Relaxed surfaces of W5Si6 (I4/mmm)

Miller indices refer to the conventional cell with roughly a = 3.2 Å, c = 30.0 Å. A slab's termination, or an adsorbate's site, needn't be the most stable one. Unless it was free, the lattice is the bulk crystal's, which may come from another functional.

A (001) slab (6 Si and 5 W atoms), relaxed in r2SCAN with the first 4 atoms held:
11
Lattice="3.2 0 0 0 3.2 0 0 0 28.2829" pbc="T T F"
W 0 0 12.582
Si 1.6 1.6 13.89
Si 0 0 15.245
W 1.6 1.6 16.48
Si 0 0 7.456
W 1.6 1.6 8.706
Si 0 0 9.982
Si 1.6 1.6 11.28
W 0 0 18.116
W 1.6 1.6 19.665
Si 0 0 20.83

A (110) slab (30 Si and 25 W atoms), relaxed in r2SCAN:
55
Lattice="4.5255 0 0 -2.2628 14.8987 0 0 0 23.7911" pbc="T T F"
Si 0 2.732 7.257
Si 2.263 4.165 7.35
Si 2.263 6.743 7.307
Si 0 8.155 7.307
Si 0 10.734 7.35
Si 2.263 12.166 7.257
W 0 0 7.382
W 2.263 1.483 7.515
W 0 5.458 7.467
W 2.263 9.441 7.467
W 0 13.416 7.515
W 2.263 0 9.636
W 0 1.583 9.643
Si 2.263 2.87 9.638
Si 0 4.183 9.599
W 2.263 5.494 9.646
Si 0 6.783 9.589
Si 2.263 8.116 9.589
W 0 9.404 9.646
Si 2.263 10.715 9.599
Si 0 12.028 9.638
W 2.263 13.316 9.643
W 0 0 11.896
W 2.263 1.609 11.896
Si 0 2.856 11.896
Si 2.263 4.193 11.896
W 0 5.491 11.896
Si 2.263 6.799 11.896
Si 0 8.099 11.896
W 2.263 9.408 11.896
Si 0 10.705 11.896
Si 2.263 12.043 11.896
W 0 13.289 11.896
W 0 1.583 14.148
W 2.263 5.494 14.145
W 0 9.404 14.145
W 2.263 13.316 14.148
W 2.263 0 14.155
Si 2.263 2.87 14.153
Si 0 4.183 14.192
Si 0 6.783 14.202
Si 2.263 8.116 14.202
Si 2.263 10.715 14.192
Si 0 12.028 14.153
W 2.263 1.483 16.277
W 0 5.458 16.324
W 2.263 9.441 16.324
W 0 13.416 16.277
W 0 0 16.409
Si 2.263 4.165 16.441
Si 0 10.734 16.441
Si 0 2.732 16.534
Si 2.263 6.743 16.484
Si 0 8.155 16.484
Si 2.263 12.166 16.534

A (105) slab (24 Si and 20 W atoms), relaxed in r2SCAN:
44
Lattice="3.2 0 0 -1.6 16.9107 0 0 0 26.1553" pbc="T T F"
Si 0 2.445 7.495
Si 1.6 6.662 7.92
W 1.6 0.564 8.304
Si 0 10.902 8.365
W 0 4.801 8.688
W 1.6 15.374 8.925
W 1.6 9.031 9.115
Si 1.6 2.93 9.373
W 0 13.287 9.499
Si 0 7.156 9.805
Si 0 1.004 10.224
Si 1.6 11.413 10.267
Si 1.6 5.233 10.622
W 0 16.021 11.022
Si 0 9.453 11.055
W 0 3.315 11.464
W 1.6 13.848 11.646
W 1.6 7.535 11.891
Si 1.6 1.412 12.263
W 0 11.72 12.336
Si 0 5.633 12.673
Si 1.6 16.387 13.044
Si 1.6 9.865 13.111
Si 1.6 3.708 13.482
W 0 14.532 13.819
Si 0 7.93 13.892
W 0 1.807 14.265
W 1.6 12.404 14.51
W 1.6 6.027 14.691
W 0 10.231 15.133
Si 0 16.799 15.1
Si 0 4.108 15.533
Si 1.6 8.337 15.932
Si 1.6 14.839 15.888
Si 1.6 2.185 16.351
W 0 12.965 16.657
Si 0 6.412 16.782
W 0 0.31 17.04
W 1.6 10.878 17.23
W 1.6 4.54 17.467
Si 0 15.35 17.79
W 0 8.777 17.852
Si 0 2.68 18.236
Si 1.6 6.897 18.66

A (112) slab (30 Si and 25 W atoms), relaxed in r2SCAN:
55
Lattice="4.5255 0 0 0 15.0695 0 0 0 25.7258" pbc="T T F"
Si 0 8.541 7.06
W 2.263 9.392 7.636
Si 0 10.759 7.784
Si 2.263 12.068 7.897
W 0 13.274 8.312
W 2.263 14.753 8.415
Si 2.263 2.396 8.698
W 0 1.122 8.762
Si 0 3.773 9.013
W 2.263 5.028 9.33
Si 0 6.288 9.359
Si 2.263 7.619 9.398
W 0 8.986 9.783
Si 2.263 10.261 9.966
Si 0 11.557 10.208
W 2.263 12.843 10.402
W 0 14.403 10.639
W 2.263 0.89 10.884
Si 0 2.166 11.079
Si 2.263 3.458 11.26
W 0 4.742 11.493
Si 2.263 6.031 11.623
Si 0 7.326 11.785
W 2.263 8.614 12.01
Si 0 9.897 12.197
Si 2.263 11.223 12.426
W 0 12.462 12.617
W 2.263 14.05 12.863
W 0 0.569 13.108
Si 2.263 1.808 13.3
Si 0 3.134 13.528
W 2.263 4.417 13.716
Si 0 5.705 13.94
Si 2.263 7 14.103
W 0 8.288 14.233
Si 2.263 9.573 14.466
Si 0 10.865 14.647
W 2.263 12.141 14.842
W 0 13.698 15.087
W 2.263 0.187 15.324
Si 0 1.474 15.518
Si 2.263 2.77 15.76
W 0 4.045 15.943
Si 2.263 5.412 16.327
Si 0 6.743 16.367
W 2.263 8.003 16.396
Si 0 9.258 16.713
Si 2.263 10.635 17.027
W 0 11.909 16.964
W 2.263 13.347 17.311
W 0 14.826 17.414
Si 2.263 0.963 17.829
Si 0 2.272 17.942
W 2.263 3.639 18.089
Si 0 4.49 18.666
